Relaxed crystal structures

Hf2Zr3P2Te4 (R-3m), relaxed in r2SCAN+rVV10:
{"group": "R-3m", "cell": {"a": 3.8, "c": 61.515}, "sites": [["Hf", "6c", 0, 0, 0.4424], ["Zr", "3a", 0, 0, 0], ["Zr", "6c", 0, 0, 0.0641], ["P", "6c", 0, 0, 0.2467], ["Te", "6c", 0, 0, 0.1394], ["Te", "6c", 0, 0, 0.3644]]}

HfNbTe (P4/nmm), relaxed in r2SCAN+rVV10:
{"group": "P4/nmm", "origin": 2, "cell": {"a": 3.602, "c": 10.689}, "sites": [["Nb", "2c", 0.25, 0.25, 0.0684], ["Hf", "2c", 0.25, 0.25, 0.7786], ["Te", "2c", 0.25, 0.25, 0.3531]]}

Hf2TiNbTe2 (P4mm), relaxed in r2SCAN+rVV10:
{"group": "P4mm", "cell": {"a": 3.64, "c": 10.445}, "sites": [["Ti", "1a", 0, 0, 0.066], ["Nb", "1b", 0.5, 0.5, 0.9385], ["Hf", "1a", 0, 0, 0.7807], ["Hf", "1b", 0.5, 0.5, 0.2236], ["Te", "1a", 0, 0, 0.3526], ["Te", "1b", 0.5, 0.5, 0.647]]}

Hf5Nb3Te4 (P4mm), relaxed in r2SCAN+rVV10:
{"group": "P4mm", "cell": {"a": 5.145, "c": 10.63}, "sites": [["Hf", "1a", 0, 0, 0.079], ["Nb", "1b", 0.5, 0.5, 0.0891], ["Nb", "2c", 0.5, 0, 0.9483], ["Hf", "2c", 0.5, 0, 0.2428], ["Hf", "1a", 0, 0, 0.7926], ["Hf", "1b", 0.5, 0.5, 0.7946], ["Te", "1a", 0, 0, 0.3704], ["Te", "1b", 0.5, 0.5, 0.3724], ["Te", "2c", 0.5, 0, 0.6629]]}

HfNbTe (P4/nmm), relaxed in PBE:
{"group": "P4/nmm", "origin": 2, "cell": {"a": 3.613, "c": 11.179}, "sites": [["Nb", "2c", 0.25, 0.25, 0.0662], ["Hf", "2c", 0.25, 0.25, 0.7882], ["Te", "2c", 0.25, 0.25, 0.3412]]}

Hf2NbTe2 (I4/mmm), relaxed in PBE:
{"group": "I4/mmm", "cell": {"a": 3.667, "c": 18.82}, "sites": [["Nb", "2a", 0, 0, 0], ["Hf", "4e", 0, 0, 0.416], ["Te", "4e", 0, 0, 0.1593]]}

HfZrNb2Te2 (P4mm), relaxed in PBE:
{"group": "P4mm", "cell": {"a": 3.624, "c": 11.126}, "sites": [["Nb", "1a", 0, 0, 0.066], ["Nb", "1b", 0.5, 0.5, 0.934], ["Hf", "1a", 0, 0, 0.7874], ["Zr", "1b", 0.5, 0.5, 0.2167], ["Te", "1a", 0, 0, 0.3442], ["Te", "1b", 0.5, 0.5, 0.6579]]}

Hf5Nb2Te4 (I4mm), relaxed in r2SCAN+rVV10:
{"group": "I4mm", "cell": {"a": 3.655, "c": 39.312}, "sites": [["Te", "2a", 0, 0, 0.4036], ["Hf", "2a", 0, 0, 0.9392], ["Nb", "2a", 0, 0, 0.4806], ["Hf", "2a", 0, 0, 0.018], ["Hf", "2a", 0, 0, 0.5624], ["Te", "2a", 0, 0, 0.0963], ["Te", "2a", 0, 0, 0.6746], ["Hf", "2a", 0, 0, 0.2099], ["Nb", "2a", 0, 0, 0.7502], ["Hf", "2a", 0, 0, 0.2907], ["Te", "2a", 0, 0, 0.8258]]}

Hf5Nb2Te4 (I4mm), relaxed in PBE:
{"group": "I4mm", "cell": {"a": 3.671, "c": 40.987}, "sites": [["Te", "2a", 0, 0, 0.4069], ["Hf", "2a", 0, 0, 0.9421], ["Nb", "2a", 0, 0, 0.4815], ["Hf", "2a", 0, 0, 0.018], ["Hf", "2a", 0, 0, 0.5605], ["Te", "2a", 0, 0, 0.0939], ["Te", "2a", 0, 0, 0.6773], ["Hf", "2a", 0, 0, 0.2118], ["Nb", "2a", 0, 0, 0.7504], ["Hf", "2a", 0, 0, 0.2891], ["Te", "2a", 0, 0, 0.8235]]}
